Relaxed structures: amorphous SiO2/HfO2 with an oxide layer of 75% Nd and 25% Ta

Each slab has the added oxide between SiO2 below and HfO2 above. Learned potentials melted, quenched and relaxed it. DFT then relaxed only its middle, for up to 12 steps.

A slab (Hf24Nd6O110Si24Ta2), relaxed in r2SCAN:
166
Lattice="10.5 0 0 0 10.5 0 0 0 29" pbc="T T F"
O 1.223 1.496 5.13
O 0.797 4.043 5.123
O 8.543 4.627 5.099
O 10.306 6.548 5.121
O 3.434 2.932 5.415
O 5.775 4.204 5.36
O 0.224 9.252 5.459
Si 10.056 5 5.604
Si 1.808 2.898 5.739
Si 1.114 0.074 5.912
Si 7.151 4.893 5.923
O 6.842 6.506 5.955
O 2.092 7.518 5.951
Si 0.482 7.724 6.003
O 2.669 10.062 5.965
Si 4.738 3.371 6.317
O 4.549 8.046 6.261
Si 3.081 8.616 6.599
Si 5.918 7.465 6.892
O 5.706 2.26 7.088
O 10.038 4.964 7.235
O 0.391 0.531 7.28
O 1.788 3.089 7.377
O 7.397 4.171 7.37
O 6.677 8.809 7.374
O 8.363 1.619 7.465
O 4.088 4.281 7.514
O 0.072 7.45 7.579
Si 7.131 2.637 7.854
Si 9.507 0.617 8.087
Si 2.647 4.184 8.249
O 1.87 5.605 8.239
O 5.611 6.534 8.185
O 2.691 8.867 8.164
O 8.942 9.605 8.192
Si 0.286 5.98 8.259
Si 7.537 9.067 8.72
O 6.831 2.389 9.441
O 9.87 1.154 9.541
Si 6.521 6.441 9.538
O 7.521 7.727 9.586
O 7.561 5.231 9.712
O 10.144 5.977 9.722
O 6.937 10.261 9.664
O 2.476 3.631 9.758
Si 2.784 9.116 9.769
O 3.598 0.012 10.087
O 1.242 9.156 10.258
O 9.352 3.604 10.376
Si 6.933 1.143 10.486
Si 8.98 5.145 10.46
O 3.698 8.044 10.567
Si 9.669 2.101 10.807
O 5.657 6.396 10.863
Si 2.072 3.018 11.199
O 0.666 2.213 11.425
Si 4.051 0.695 11.488
O 5.674 1.054 11.532
O 8.242 1.496 11.462
O 3.315 2.101 11.582
Si 0.359 8.949 11.632
O 9.252 8.952 11.586
Si 4.676 7.399 11.703
O 8.879 5.687 12
O 2.042 4.174 12.32
O 0.848 7.57 12.313
O 3.781 6.381 12.55
O 5.641 8.332 12.602
O 0.846 10.182 12.619
O 3.539 10.36 12.779
Nd 7.918 7.869 13.058
O 4.881 3.856 13.382
O 9.098 3.419 13.52
Ta 3.366 4.794 13.521
Si 9.215 5.004 13.512
Si 2.093 10.419 13.628
Nd 6.865 2.219 13.929
O 0.149 5.434 14.087
O 8.005 5.733 14.326
Hf 0.998 7.404 14.277
O 1.91 1.262 14.464
O 2.274 9.077 14.554
O 2.741 6.309 14.744
O 9.612 8.17 14.747
O 5.513 0.736 14.911
O 8.736 1.275 15.052
Nd 0.337 2.752 15.14
O 2.626 3.932 15.204
Nd 4.629 9.089 15.304
O 5.759 7.066 15.403
O 6.263 3.559 15.658
Hf 6.744 5.52 15.999
O 0.871 6.975 16.271
Nd 4.42 2.238 16.49
Ta 2.279 5.528 16.511
Hf 8.81 0.533 16.824
Hf 9.579 7.826 16.821
O 7.77 9.283 17.014
O 10.477 1.666 17.134
O 0.692 4.607 17.219
O 8.117 6.57 17.151
O 4.122 10.412 17.155
O 3.397 6.862 17.257
O 3.414 4.347 17.59
O 10.253 9.559 17.643
O 6.577 4.93 17.95
O 7.305 1.174 17.954
O 2.555 1.869 18.399
O 10.473 7.116 18.634
O 5.708 8.056 18.824
O 4.96 2.595 18.854
Hf 7.013 9.766 18.931
Hf 3.449 0.086 18.97
O 9.493 3.252 19.004
Hf 0.476 1.852 19.098
Hf 0.087 5.017 19.111
Hf 7.073 6.549 19.099
Hf 3.715 7.082 19.202
O 2.752 8.742 19.162
Nd 7.175 3.1 19.294
Hf 3.377 3.633 19.406
O 8.332 8.279 19.458
Hf 10.315 8.915 19.561
O 2.111 5.751 19.703
O 1.371 0.135 19.843
O 5.302 0.065 19.82
O 8.967 0.178 19.755
O 1.383 3.464 19.821
O 8.658 5.489 19.866
O 5.146 5.617 19.864
O 3.493 1.763 21.431
O 6.998 1.763 21.432
O 10.486 1.766 21.437
O 3.502 7.018 21.437
O 6.997 7.016 21.441
O 10.496 7.019 21.445
O 3.497 4.49 21.622
O 6.996 4.488 21.631
O 10.494 4.492 21.635
O 3.493 9.738 21.63
O 6.996 9.735 21.633
O 10.492 9.738 21.637
Hf 1.742 0.355 21.92
Hf 5.245 0.352 21.914
Hf 8.742 0.355 21.921
Hf 1.747 5.609 21.921
Hf 5.247 5.607 21.919
Hf 8.744 5.608 21.927
Hf 3.495 3.02 23.013
Hf 6.993 3.015 23.018
Hf 10.492 3.02 23.021
Hf 3.495 8.269 23.024
Hf 6.994 8.268 23.027
Hf 10.494 8.271 23.031
O 1.742 1.728 23.388
O 5.245 1.724 23.383
O 8.74 1.725 23.394
O 1.748 4.168 23.443
O 5.242 4.166 23.444
O 1.753 6.977 23.396
O 5.245 6.974 23.397
O 8.743 6.976 23.403
O 5.244 9.418 23.447
O 8.742 4.167 23.451
O 1.744 9.42 23.451
O 8.742 9.419 23.455

A slab (Hf24Nd6O110Si24Ta2), relaxed in r2SCAN:
166
Lattice="10.5 0 0 0 10.5 0 0 0 30" pbc="T T F"
O 4.267 8.167 5.438
O 5.078 5.465 5.491
O 4.216 2.88 5.566
O 3.462 0.288 5.68
O 9.48 2.924 5.878
O 6.843 3.628 5.93
O 1.594 2.156 5.96
Si 5.203 6.975 6.117
O 1.657 8.867 6.076
Si 3.172 1.799 6.237
Si 5.261 3.991 6.191
O 6.788 7.422 6.219
Si 3.259 9.254 6.188
O 10.28 0.239 6.313
O 8.656 5.58 6.4
O 9.494 8.159 6.449
Si 0.085 1.847 6.509
Si 8.335 3.964 6.505
Si 0.212 9.227 6.8
Si 8.275 7.118 6.881
O 4.516 6.729 7.556
O 3.427 1.845 7.848
O 4.916 3.97 7.803
O 3.715 9.208 7.758
O 0.013 2.103 8.11
O 8.313 3.641 8.085
O 0.502 9.185 8.418
O 8.092 7.309 8.501
Si 3.869 7.798 8.556
Si 4.4 2.756 8.776
Si 9.313 2.744 8.979
O 2.362 7.375 8.984
O 5.733 1.923 9.171
Si 0.878 7.945 9.441
O 10.48 6.542 9.51
O 5.216 8.007 9.495
Si 6.799 7.491 9.615
O 8.384 1.721 9.773
O 10.118 3.855 9.901
O 3.806 3.239 10.17
O 6.622 5.985 10.18
Si 6.866 1.954 10.35
Si 10.116 5.338 10.533
O 7.44 8.633 10.546
O 0.715 8.631 10.865
O 6.81 3.451 11.005
O 6.716 0.646 11.322
Si 7.082 5.019 11.396
O 8.737 5.305 11.453
Si 3.384 3.598 11.674
O 3.224 5.223 11.667
Si 7.565 9.786 11.67
O 0.64 5.439 11.807
O 9.142 10.122 11.808
O 2.027 2.798 12.043
Si 10.495 9.281 12.171
Si 2.047 5.771 12.637
O 6.481 5.483 12.791
O 2.29 7.283 12.936
O 9.91 7.992 13.044
O 6.952 9.095 13.012
O 1.072 10.111 12.979
O 4.218 3.359 13.096
O 8.077 2.915 13.581
Nd 9.852 4.314 13.561
Hf 2.467 2.595 14.021
O 1.859 4.791 13.969
Nd 2.56 9.06 14.238
O 0.425 2.26 14.365
Nd 5.197 5.386 14.594
Si 9.829 7.685 14.623
Si 6.954 8.677 14.567
O 3.157 0.884 14.778
Si 7.473 2.82 15.045
O 10.09 6.142 15.033
O 5.595 7.906 14.992
O 8.227 7.748 15.056
O 0.383 8.623 15.416
O 7.251 10.05 15.364
O 6.153 1.989 15.538
O 7.208 4.374 15.531
O 3.374 6.723 15.618
Si 10.241 2.328 15.83
O 8.641 1.96 15.925
O 2.762 3.125 16.022
O 10.202 3.933 16.112
O 2.986 9.54 16.519
Nd 1.697 5.31 16.609
Ta 6.546 0.525 16.799
Hf 3.054 1.233 16.78
O 0.561 1.484 16.978
Nd 8.535 5.605 17.022
Hf 4.384 7.871 16.976
O 5.49 6.027 17.134
O 5.643 9.455 17.327
Nd 0.933 9.132 17.59
O 4.847 1.276 17.745
O 10.464 6.869 17.897
O 7.843 0.61 18.128
O 2.656 7.437 18.09
O 3.348 4.479 18.442
O 0.903 3.95 18.52
O 2.506 0.428 18.64
O 6.028 3.758 18.627
O 8.681 3.752 18.581
O 8.044 7.184 18.772
Hf 10.211 2.408 18.856
Ta 5.026 5.284 18.854
O 4.963 7.378 19.218
O 10.256 0.31 19.332
Hf 4.841 0.573 19.749
Hf 10.038 7.087 19.854
O 1.098 8.657 20.013
Hf 8.09 0.251 20.101
Hf 7.404 3.661 20.119
Hf 2.134 4.139 20.086
Hf 2.867 7.457 20.081
O 6.35 9.592 20.126
O 6.463 1.706 20.205
O 1.285 5.992 20.227
Hf 6.868 7.579 20.242
O 6.38 5.523 20.345
Hf 1.6 0.291 20.363
O 1.093 2.288 20.377
O 3.691 1.908 20.643
O 8.917 2.152 20.603
O 3.745 5.559 20.626
O 8.845 8.844 20.64
O 3.596 9.38 20.61
O 9.044 5.596 20.705
O 7.695 0.347 22.277
O 2.445 0.35 22.277
O 2.445 3.848 22.279
O 7.692 3.849 22.279
O 2.445 7.349 22.276
O 7.695 7.345 22.276
O 4.972 0.35 22.478
O 10.225 0.346 22.477
O 10.223 3.844 22.478
O 4.972 3.852 22.477
O 4.973 7.35 22.475
O 10.223 7.347 22.474
Hf 3.862 2.1 22.762
Hf 9.112 2.095 22.763
Hf 3.861 5.601 22.762
Hf 9.112 5.596 22.761
Hf 3.862 9.099 22.762
Hf 9.113 9.098 22.762
Hf 1.201 0.345 23.864
Hf 6.447 0.348 23.864
Hf 1.198 3.844 23.864
Hf 6.447 3.849 23.865
Hf 1.197 7.345 23.863
Hf 6.45 7.348 23.863
O 2.496 2.097 24.235
O 7.743 2.097 24.233
O 2.496 5.599 24.235
O 7.746 5.6 24.236
O 2.496 9.097 24.235
O 7.745 9.1 24.233
O 0.055 2.095 24.289
O 5.302 2.101 24.29
O 0.056 5.596 24.287
O 5.305 5.602 24.289
O 0.055 9.095 24.288
O 5.304 9.098 24.288

A slab (Hf24Nd6O110Si24Ta2), relaxed in r2SCAN:
166
Lattice="10.5 0 0 0 10.5 0 0 0 29" pbc="T T F"
O 6.141 0.869 5.003
O 4.824 8.987 5.123
O 6.362 3.542 5.229
O 5.346 5.989 5.181
O 8.602 1.873 5.29
O 3.577 0.885 5.623
Si 7.016 2.098 5.63
Si 4.957 0.007 5.731
O 0.947 1.643 5.763
O 10.083 3.88 5.752
O 9.335 6.486 5.814
Si 5.143 7.518 5.791
O 1.465 5.712 5.857
Si 9.977 2.309 6.098
Si 5.979 4.816 6.159
Si 10.425 5.354 6.309
O 6.708 7.78 6.271
Si 2.174 0.802 6.444
O 1.809 9.721 6.415
Si 7.979 6.825 6.689
O 3.753 7.246 6.654
O 7.331 5.355 6.878
Si 2.366 6.455 7.008
O 6.782 2.084 7.242
O 5.356 10.391 7.328
O 5.014 4.557 7.439
O 9.706 1.882 7.645
O 1.222 7.476 7.553
Si 1.21 9.049 7.763
O 10.347 5.186 7.924
O 2.41 1.189 8.04
O 8.545 7.534 8.009
O 10.334 9.829 8.038
Si 6.513 0.741 8.099
O 2.702 5.34 8.135
O 7.905 10.429 8.118
Si 9.359 0.531 8.479
Si 4.13 4.897 8.756
O 2.072 9.428 9.142
Si 2.466 0.485 9.496
Si 10.357 5.042 9.516
O 6.122 1.139 9.591
Si 8.536 7.368 9.651
O 4.734 5.952 9.826
O 10.361 3.484 9.932
O 3.859 3.764 9.924
O 9.424 0.996 10.042
O 8.974 5.756 10.063
O 6.972 7.299 10.146
O 1.113 5.78 10.212
O 3.779 0.533 10.382
O 9.489 8.386 10.383
O 1.354 1.194 10.457
Si 10.488 2.077 10.699
Si 5.328 0.483 10.847
O 5.693 9.421 11.004
Si 4.296 4.906 11.056
Si 6.228 7.977 11.434
Si 1.514 5.943 11.775
O 3.101 5.543 11.953
Nd 0.276 9.552 12.014
O 5.361 4.477 12.137
O 5.685 1.309 12.158
O 5.12 7.112 12.209
O 10.275 2.239 12.255
Nd 7.609 4.874 12.288
O 1.206 7.42 12.367
O 7.46 7.954 12.489
O 0.721 4.991 12.763
O 7.838 0.025 12.933
O 7.692 2.744 13.129
Si 6.862 1.337 13.339
Si 7.968 9.034 13.599
O 9.55 8.633 13.734
O 1.615 10.394 13.658
O 9.141 4.94 13.844
Ta 4.725 5.943 13.808
Ta 9.95 3.064 14.085
Hf 0.184 6.521 14.197
O 6.47 5.702 14.318
O 3.992 4.368 14.594
O 9.453 1.393 14.74
O 6.161 1.075 14.752
O 1.158 3.064 14.836
O 4.057 7.199 14.956
O 7.223 8.848 14.982
O 1.238 8.268 15.122
Si 1.668 9.877 15.152
O 1.591 5.73 15.346
O 9.47 6.658 15.706
O 9.209 3.563 15.906
Hf 2.621 3.956 15.913
O 3.017 9.885 16.116
O 0.665 0.074 16.302
Nd 7.795 5.414 16.324
Nd 5.797 10.005 16.328
Hf 2.527 7.278 16.493
Nd 9.424 8.772 16.534
Hf 9.325 1.743 16.739
O 7.995 0.179 16.973
O 3.143 5.435 17.239
O 3.155 2.501 17.305
O 7.562 7.641 17.374
O 0.891 7.547 17.647
Hf 2.159 0.645 17.837
O 0.502 2.063 17.884
O 3.949 7.743 17.925
O 7.832 2.545 17.954
O 4.168 0.376 18.453
O 7.343 5.393 18.646
O 9.699 9.544 18.809
O 5.046 4.21 19.045
O 6.133 9.207 19.092
Hf 3.762 5.733 19.163
O 2.09 9.607 19.156
Nd 7.748 0.338 19.3
Hf 4.111 2.516 19.338
Hf 7.347 7.309 19.257
O 9.652 4.411 19.352
Hf 7.845 3.667 19.547
Hf 0.526 8.227 19.474
Hf 4.117 8.945 19.485
Hf 0.665 3.214 19.579
O 2.401 4.266 19.551
O 2.251 1.704 19.91
O 5.919 1.825 20.029
O 5.433 6.911 19.998
O 2.426 7.129 20.036
O 9.269 7.165 20.002
O 9.278 1.948 20.093
O 0.542 3.1 21.636
O 4.035 3.103 21.634
O 7.543 3.1 21.632
O 0.541 8.349 21.631
O 4.035 8.352 21.63
O 7.543 8.35 21.628
O 0.545 0.573 21.825
O 4.043 0.577 21.825
O 7.545 0.575 21.826
O 0.546 5.822 21.826
O 4.043 5.826 21.825
O 7.545 5.824 21.82
Hf 2.293 1.694 22.118
Hf 5.795 1.692 22.117
Hf 9.296 1.691 22.118
Hf 2.293 6.943 22.117
Hf 5.796 6.942 22.112
Hf 9.296 6.941 22.113
Hf 0.545 4.356 23.219
Hf 4.043 4.359 23.217
Hf 7.546 4.358 23.213
Hf 0.544 9.605 23.215
Hf 4.043 9.608 23.215
Hf 7.545 9.604 23.213
O 2.295 0.258 23.644
O 5.794 0.256 23.643
O 9.295 0.254 23.645
O 2.293 3.067 23.59
O 5.793 3.067 23.585
O 9.295 3.064 23.588
O 2.296 5.509 23.647
O 5.797 5.507 23.64
O 9.293 5.507 23.642
O 2.291 8.316 23.586
O 5.794 8.316 23.58
O 9.293 8.313 23.583

A slab (Hf24Nd6O110Si24Ta2), relaxed in r2SCAN:
166
Lattice="10.5 0 0 0 10.5 0 0 0 29" pbc="T T F"
O 1.266 4.502 5.03
O 0.423 7.21 5.139
O 9.204 5.132 5.207
O 2.024 1.841 5.356
O 6.231 4.824 5.395
O 1.295 9.807 5.423
O 7.524 7.031 5.464
O 6.347 9.361 5.545
Si 0.225 5.643 5.595
O 9.134 9.117 5.578
O 3.734 3.728 5.739
Si 7.704 5.474 5.802
Si 2.143 3.384 5.859
Si 0.193 8.676 5.864
O 3.873 10.435 5.947
Si 7.675 8.526 6.025
Si 2.305 0.413 6.089
Si 4.957 4.532 6.424
Si 5.14 9.681 6.62
O 4.251 5.845 7.062
O 0.579 5.734 7.189
O 1.551 3.405 7.401
O 7.866 5.01 7.35
O 4.654 8.32 7.36
O 0.396 8.59 7.455
O 5.615 3.677 7.641
O 2.048 0.667 7.673
O 7.579 8.41 7.651
O 5.914 10.472 7.822
O 7.849 2.363 8.09
Si 4.088 7.032 8.149
Si 7.139 3.821 8.17
Si 1.022 4.642 8.313
O 2.556 7.418 8.5
Si 7.001 9.549 8.645
Si 1.189 8.236 8.803
O 10.261 1.4 8.939
Si 1.228 0.694 9.041
O 8.284 10.393 9.037
Si 8.667 1.431 9.255
O 10.254 4.278 9.29
O 2.276 4.898 9.347
O 4.977 6.786 9.486
O 1.287 9.675 9.565
O 7.059 4.21 9.745
O 0.25 7.321 9.71
O 6.27 9.042 9.942
O 2.05 1.558 10.127
O 7.433 6.756 10.408
Si 6.012 7.56 10.451
O 8.332 1.594 10.89
Si 10.263 4.336 10.919
Si 2.429 5.016 10.979
Si 7.357 5.202 10.967
Si 1.692 2.283 11.501
O 0.173 2.885 11.502
O 8.882 4.907 11.513
O 0.888 5.368 11.462
O 3.43 6.053 11.568
O 2.715 3.523 11.652
Nd 9.987 7.799 11.719
O 5.625 7.928 11.991
O 1.345 8.945 12.245
Si 8.415 0.778 12.348
O 6.456 5.233 12.263
O 9.815 10.378 12.401
O 7.139 10.238 12.503
O 1.702 1.232 12.753
Si 0.915 10.255 13.008
Si 6.592 8.8 13.113
O 7.9 7.891 13.35
Nd 4.477 6.38 13.462
O 10.205 6.472 13.606
O 8.509 1.699 13.655
Nd 7.914 5.556 14.25
O 2.535 7.444 14.341
O 5.476 8.745 14.292
O 5.627 4.694 14.59
O 1.08 10.142 14.602
O 1.713 4.561 14.689
Ta 1.131 6.301 14.766
O 8.995 3.816 15.042
Si 8.75 2.249 15.227
Nd 1.843 2.312 15.335
Nd 3.702 9.099 15.819
O 10.142 1.586 15.881
O 7.525 1.699 16.112
O 3.384 0.803 16.182
O 4 6.282 16.207
O 0.269 7.06 16.242
O 3.777 3.448 16.32
O 6.952 6.033 16.313
Nd 10.072 9.618 16.278
Ta 5.141 4.803 16.37
O 5.784 3.249 17.717
O 4.888 8.463 17.695
O 1.093 10.434 17.703
Hf 3.967 1.925 17.785
O 1.841 2.585 17.839
O 8.958 8.126 17.841
O 2.049 8.119 17.888
O 8.898 0.269 18.028
O 5.535 0.614 18.006
O 9.014 2.863 18.075
O 1.94 5.564 18.115
O 9.069 5.602 18.108
Hf 7.291 1.705 18.177
O 5.412 5.747 18.245
Hf 7.389 6.74 18.155
Hf 0.255 6.836 18.346
Hf 0.108 1.647 18.39
Hf 3.62 6.912 18.444
O 6.999 8.355 19.432
Hf 5.293 9.602 19.409
O 3.812 3.137 19.489
Hf 1.996 4.153 19.541
Hf 1.872 9.533 19.464
O 3.497 0.399 19.598
Hf 5.543 4.244 19.629
Hf 9.001 4.213 19.594
Hf 8.787 9.435 19.557
O 0.143 8.343 19.713
O 7.197 3.065 19.807
O 0.27 3.092 19.855
O 3.646 8.345 19.898
O 7.197 0.35 19.97
O 0.178 0.403 20.031
O 0.215 5.601 20.024
O 7.265 5.626 19.954
O 3.655 5.594 20.053
O 1.928 4.486 21.655
O 5.431 4.478 21.658
O 8.928 4.481 21.655
O 1.923 9.732 21.654
O 5.429 9.729 21.66
O 8.919 9.732 21.658
O 1.926 7.009 21.84
O 5.425 7.002 21.848
O 8.923 7.006 21.845
O 1.928 1.756 21.856
O 5.429 1.753 21.863
O 8.926 1.757 21.859
Hf 0.175 0.642 22.144
Hf 0.175 5.891 22.133
Hf 3.674 5.889 22.138
Hf 7.175 5.887 22.138
Hf 3.676 0.642 22.15
Hf 7.177 0.639 22.151
Hf 1.928 3.228 23.241
Hf 5.43 3.224 23.245
Hf 8.93 3.227 23.243
Hf 1.924 8.472 23.234
Hf 5.426 8.47 23.238
Hf 8.924 8.471 23.237
O 0.177 4.517 23.606
O 3.675 4.516 23.61
O 7.18 4.515 23.613
O 0.171 9.761 23.609
O 3.671 9.76 23.613
O 7.174 9.759 23.618
O 0.179 2.076 23.672
O 3.678 2.076 23.677
O 7.179 2.074 23.679
O 0.176 7.321 23.66
O 3.673 7.32 23.664
O 7.175 7.318 23.665

A slab (Hf24Nd6O110Si24Ta2), relaxed in r2SCAN:
166
Lattice="10.5 0 0 0 10.5 0 0 0 30" pbc="T T F"
O 4.432 2.27 5.365
O 1.666 3.479 5.481
O 6.175 0.134 5.65
O 9.395 3.806 5.709
O 7.003 2.709 5.782
O 8.606 9.774 6.034
Si 5.783 1.675 6.092
Si 3.135 2.977 6.098
O 7.207 5.324 6.325
O 6.801 7.912 6.306
Si 0.353 3.848 6.433
Si 7.929 3.869 6.435
O 0.163 8.031 6.356
Si 7.053 9.508 6.476
O 0.58 0.2 6.59
O 3.737 4.37 6.663
O 2.503 6.864 6.809
Si 10.016 9.482 6.773
O 0.433 5.36 7.05
O 2.725 1.775 7.103
Si 6.63 6.561 7.212
Si 0.928 6.899 7.263
Si 3.577 5.791 7.409
O 5.041 6.431 7.5
Si 1.262 1.297 7.593
O 0.365 2.667 7.58
O 5.627 1.62 7.726
O 8.175 3.65 8.022
O 6.676 9.743 8.049
O 9.646 9.429 8.341
O 7.392 6.573 8.656
Si 6.426 0.661 8.784
O 2.892 5.455 8.84
O 0.65 7.372 8.818
O 1.536 0.612 9.021
O 7.923 1.244 9.046
Si 8.196 2.822 9.429
Si 10.203 8.458 9.528
O 5.597 0.439 10.142
Si 7.497 7.246 10.144
O 9.501 2.926 10.416
O 6.89 3.156 10.355
Si 2.88 5.362 10.449
O 9.096 7.639 10.369
Si 1.638 0.051 10.493
O 6.719 8.538 10.593
O 0.55 9.356 10.598
O 3.112 9.916 10.692
O 2.423 3.853 10.878
O 4.33 5.875 10.957
O 7.042 6.02 11.121
Si 4.395 0.255 11.238
O 1.811 6.384 11.155
O 1.444 1.294 11.543
O 3.911 1.79 11.505
Si 2.513 2.562 11.861
Si 5.64 5.757 11.901
Si 6.756 3.128 11.995
Si 9.445 2.603 12.07
Nd 7.271 10.138 12.115
O 9.143 1.009 12.235
O 5.625 4.198 12.384
O 8.213 3.572 12.567
O 4.964 10.128 12.582
O 6.381 1.744 12.681
Ta 1.387 7.208 12.816
O 0.11 2.892 13.129
O 0.155 8.549 13.068
O 5.626 6.534 13.289
O 2.687 2.944 13.401
O 2.889 7.813 13.735
O 0.526 5.977 13.836
Nd 0.083 0.353 14.131
Nd 4.506 1.598 14.256
O 7.996 9.573 14.281
O 2.362 10.327 14.432
Nd 9.15 7.528 14.665
Si 3.115 8.985 14.89
Hf 5.644 5.51 15.048
O 5.357 3.559 15.149
Nd 1.084 3.713 15.066
O 4.637 9.335 15.232
O 6.827 7.351 15.534
Hf 6.558 9.528 15.713
O 3.999 6.094 15.863
O 10.496 9.169 15.94
O 6.258 0.964 16
O 0.119 1.668 15.986
O 2.892 2.485 15.976
O 2.479 8.22 16.256
O 1.491 5.683 16.472
O 6.896 5.017 16.582
O 9.235 6.571 16.569
Si 2.79 6.623 16.77
O 9.973 3.883 17.152
Nd 6.177 2.923 17.301
Si 2.814 1.813 17.398
O 2.463 0.191 17.505
Hf 7.326 6.767 17.493
O 7.299 9.037 17.493
Ta 0.927 9.314 17.573
Hf 10.139 2.052 17.937
Hf 10.441 5.624 17.915
O 4.241 1.757 18.164
O 3.046 6.719 18.321
O 0.496 7.659 18.349
O 10.291 0.027 18.362
O 1.702 2.484 18.417
O 8.097 1.815 18.453
O 5.763 6.398 18.622
O 8.69 6.062 18.953
Hf 7.329 10.375 19.158
Hf 3.62 0.103 19.446
O 5.453 9.999 19.398
O 1.219 5.088 19.474
O 2.268 9.099 19.482
O 6.662 3.865 19.702
O 10.129 2.73 20.016
O 3.758 4.025 20.004
Hf 1.976 7.123 19.988
O 8.391 9.034 19.98
Hf 5.277 5.398 20.236
Hf 2.025 3.398 20.349
Hf 8.166 2.854 20.454
Hf 8.707 7.255 20.55
O 7.265 1.176 20.821
O 3.081 1.423 20.763
O 3.614 6.53 20.914
O 6.958 6.411 20.99
O 0.095 6.874 20.951
O 1.736 4.958 22.527
O 5.234 4.961 22.525
O 8.744 4.96 22.526
O 1.737 10.208 22.526
O 5.238 10.212 22.526
O 8.744 10.208 22.526
O 1.736 2.237 22.722
O 5.233 2.239 22.719
O 8.734 2.237 22.724
O 1.733 7.486 22.725
O 5.232 7.488 22.722
O 8.73 7.486 22.724
Hf 3.484 1.125 23.009
Hf 6.982 1.127 23.011
Hf 10.485 1.123 23.009
Hf 3.482 6.376 23.011
Hf 6.981 6.375 23.012
Hf 10.482 6.373 23.012
Hf 1.736 3.71 24.111
Hf 5.233 3.711 24.11
Hf 8.737 3.71 24.111
Hf 1.734 8.961 24.111
Hf 5.233 8.961 24.111
Hf 8.734 8.96 24.111
O 3.486 2.564 24.536
O 6.982 2.565 24.535
O 10.485 2.564 24.533
O 3.483 5.006 24.484
O 6.985 5.004 24.481
O 10.486 5.005 24.486
O 3.484 7.816 24.537
O 6.979 7.814 24.539
O 10.481 7.814 24.536
O 3.483 10.256 24.482
O 6.985 10.255 24.481
O 10.485 10.254 24.484
